Relaxed point defects in Zn2SnSiN4 (Pmn21)

Each is one defect in a periodic cell, named by the atoms that it adds and removes. Nearby atoms may have rearranged, and its site needn't be the most stable one. Unless it was free, the lattice is the bulk crystal's, which may come from another functional.

One N vacancy (N31Si8Sn8Zn16, charge -1), loosely relaxed in r2SCAN:
63
Lattice="6.3481 5.6232 -5.256 6.3481 -5.6232 -5.256 -6.3481 5.6232 -5.256" pbc="T T T"
N 6.34 4.605 -14.031
Zn 4.751 3.743 -13.127
Zn 7.961 3.734 -13.15
Si 3.172 6.6 -13.137
N 3.174 1.018 -11.381
N 9.521 0.996 -11.405
N 3.173 6.61 -11.389
N 1.339 9.391 -11.158
N 6.397 0.672 -11.052
N 1.397 3.824 -11.106
N 4.951 3.824 -11.105
N 7.835 3.885 -11.107
Zn 1.56 1.873 -10.538
Zn 4.787 1.872 -10.536
Zn 7.97 1.957 -10.526
Sn 3.174 4.744 -10.518
Si 6.383 4.656 -10.52
Zn 1.569 7.503 -10.523
N 6.354 -1.02 -8.774
N 0.015 4.629 -8.782
N 6.331 4.629 -8.781
N 3.172 -0.753 -8.575
N -1.757 1.802 -8.486
N 1.754 1.794 -8.482
N 4.59 1.793 -8.481
N 8.101 1.801 -8.485
N 1.749 7.422 -8.484
N 9.521 -0.686 -8.437
N 3.173 4.927 -8.448
N -1.737 7.437 -8.436
Si 3.171 0.875 -7.987
Zn 4.732 -1.888 -7.895
Zn 7.944 -1.882 -7.873
Sn -0.005 0.85 -7.917
Sn 6.349 0.848 -7.918
Zn -1.602 3.745 -7.937
Zn 1.6 3.724 -7.898
Zn 4.745 3.724 -7.899
Zn 7.949 3.745 -7.936
Sn 0.009 6.466 -7.863
Si -3.171 6.586 -7.862
Si 3.173 6.591 -7.89
N 4.86 -1.738 -5.852
N -1.339 3.767 -5.902
N 6.298 -4.95 -5.797
N 0.037 0.703 -5.842
N 6.309 0.704 -5.842
N 1.464 3.765 -5.848
N 4.884 3.768 -5.848
Sn -3.174 4.687 -5.4
Zn 4.724 -3.666 -5.271
Si 6.311 -0.967 -5.265
Sn 3.173 -0.464 -5.35
Zn -1.568 1.88 -5.268
Si 0.028 4.616 -5.26
Si 6.32 4.618 -5.261
Zn 1.554 1.872 -5.188
Zn 4.799 1.877 -5.186
Sn 3.172 4.774 -5.249
N -1.752 1.799 -3.229
N 1.74 1.81 -3.18
N 3.173 -0.7 -3.138
Sn -0.013 0.843 -2.608

One N vacancy (N31Si8Sn8Zn16, atomic moments summing to 0.6 μB), loosely relaxed in r2SCAN:
63
Lattice="6.3481 5.6232 -5.256 6.3481 -5.6232 -5.256 -6.3481 5.6232 -5.256" pbc="T T T"
N 6.348 4.608 -14.029
Zn 4.753 3.744 -13.132
Zn 7.953 3.731 -13.139
N 3.174 1.007 -11.382
N 9.523 0.99 -11.405
N 3.174 6.609 -11.396
N 6.386 0.678 -11.062
N 1.408 3.822 -11.104
N 4.941 3.822 -11.103
N 7.827 3.873 -11.103
N 1.38 9.407 -11.142
Zn 1.555 1.88 -10.548
Zn 4.793 1.88 -10.547
Zn 7.969 1.945 -10.526
Si 6.378 4.65 -10.516
Sn 3.174 4.753 -10.516
Zn 1.578 7.501 -10.523
N 6.349 -1.015 -8.774
N 0.011 4.627 -8.776
N 6.337 4.626 -8.776
N 3.174 -0.737 -8.545
N -1.752 1.802 -8.485
N 1.748 1.801 -8.475
N 4.599 1.8 -8.474
N 8.099 1.801 -8.485
N 1.75 7.425 -8.484
N 9.522 -0.692 -8.444
N 3.174 4.925 -8.449
N -1.74 7.434 -8.443
Si 3.173 0.908 -8.027
Zn 4.744 -1.892 -7.884
Zn 7.944 -1.88 -7.876
Sn -0.007 0.847 -7.914
Sn 6.355 0.847 -7.913
Si 9.522 0.973 -7.887
Zn -1.605 3.742 -7.935
Zn 1.6 3.734 -7.896
Zn 4.749 3.734 -7.895
Zn 7.953 3.742 -7.935
Sn 0.014 6.466 -7.871
Si -3.174 6.584 -7.867
Si 3.175 6.591 -7.89
N -1.379 3.784 -5.886
N 6.31 -4.946 -5.806
N 4.871 -1.751 -5.848
N 0.03 0.699 -5.839
N 6.319 0.699 -5.839
N 1.45 3.773 -5.846
N 4.899 3.772 -5.846
Sn -3.174 4.71 -5.362
Zn 4.728 -3.678 -5.27
Si 6.32 -0.973 -5.261
Sn 3.175 -0.524 -5.327
Zn -1.577 1.878 -5.268
Si 0.014 4.628 -5.259
Si 6.335 4.628 -5.259
Sn 3.175 4.772 -5.255
Zn 1.516 1.885 -5.188
Zn 4.832 1.884 -5.187
N 3.174 -0.696 -3.159
N -1.749 1.802 -3.229
N 1.74 1.811 -3.188
Sn -0.014 0.842 -2.615

One N vacancy (N31Si8Sn8Zn16, charge +2, atomic moments summing to 0.6 μB), loosely relaxed in r2SCAN:
63
Lattice="6.3481 5.6232 -5.256 6.3481 -5.6232 -5.256 -6.3481 5.6232 -5.256" pbc="T T T"
N 6.354 4.605 -14.028
Zn 4.748 3.744 -13.134
Zn 7.932 3.707 -13.149
N 3.175 0.991 -11.378
N 9.523 0.983 -11.406
N 3.175 6.608 -11.4
N 6.366 0.685 -11.065
N 1.417 3.814 -11.104
N 4.934 3.815 -11.103
N 7.8 3.832 -11.114
N 1.405 9.41 -11.128
Zn 1.544 1.891 -10.575
Zn 4.806 1.891 -10.575
Zn 7.96 1.895 -10.522
Si 6.362 4.641 -10.508
Sn 3.174 4.759 -10.516
Zn 1.591 7.488 -10.521
N 6.344 -1.019 -8.773
N 0.002 4.619 -8.773
N 6.348 4.62 -8.772
N 3.175 -0.731 -8.511
N -1.751 1.802 -8.486
N 8.101 1.802 -8.486
N 3.175 4.918 -8.452
N -1.742 7.428 -8.458
N 1.75 7.419 -8.487
N 9.523 -0.7 -8.447
N 1.739 1.806 -8.44
N 4.611 1.806 -8.439
Si 3.175 0.939 -8.254
Zn 4.766 -1.916 -7.893
Zn 7.95 -1.879 -7.879
Sn -0.029 0.829 -7.906
Sn 6.378 0.829 -7.907
Si 9.524 0.965 -7.889
Zn -1.585 3.724 -7.919
Zn 7.935 3.724 -7.919
Zn 1.6 3.756 -7.892
Zn 4.75 3.756 -7.891
Sn 0.021 6.458 -7.874
Si -3.173 6.594 -7.875
Si 3.175 6.582 -7.892
N 4.899 -1.791 -5.859
N -1.402 3.787 -5.872
N 1.436 3.793 -5.855
N 4.915 3.795 -5.854
N 6.332 -4.939 -5.808
N 0.041 0.686 -5.839
N 6.309 0.686 -5.839
Sn -3.173 4.698 -5.361
Zn 4.737 -3.727 -5.266
Si 6.337 -0.982 -5.253
Sn 3.175 -0.795 -5.259
Zn -1.59 1.865 -5.266
Si 0.002 4.641 -5.257
Si 6.349 4.641 -5.256
Sn 3.174 4.769 -5.253
Zn 1.387 1.955 -5.154
Zn 4.965 1.957 -5.153
N 3.175 -0.694 -3.173
N -1.748 1.795 -3.232
N 1.744 1.804 -3.204
Sn -0.019 0.836 -2.618
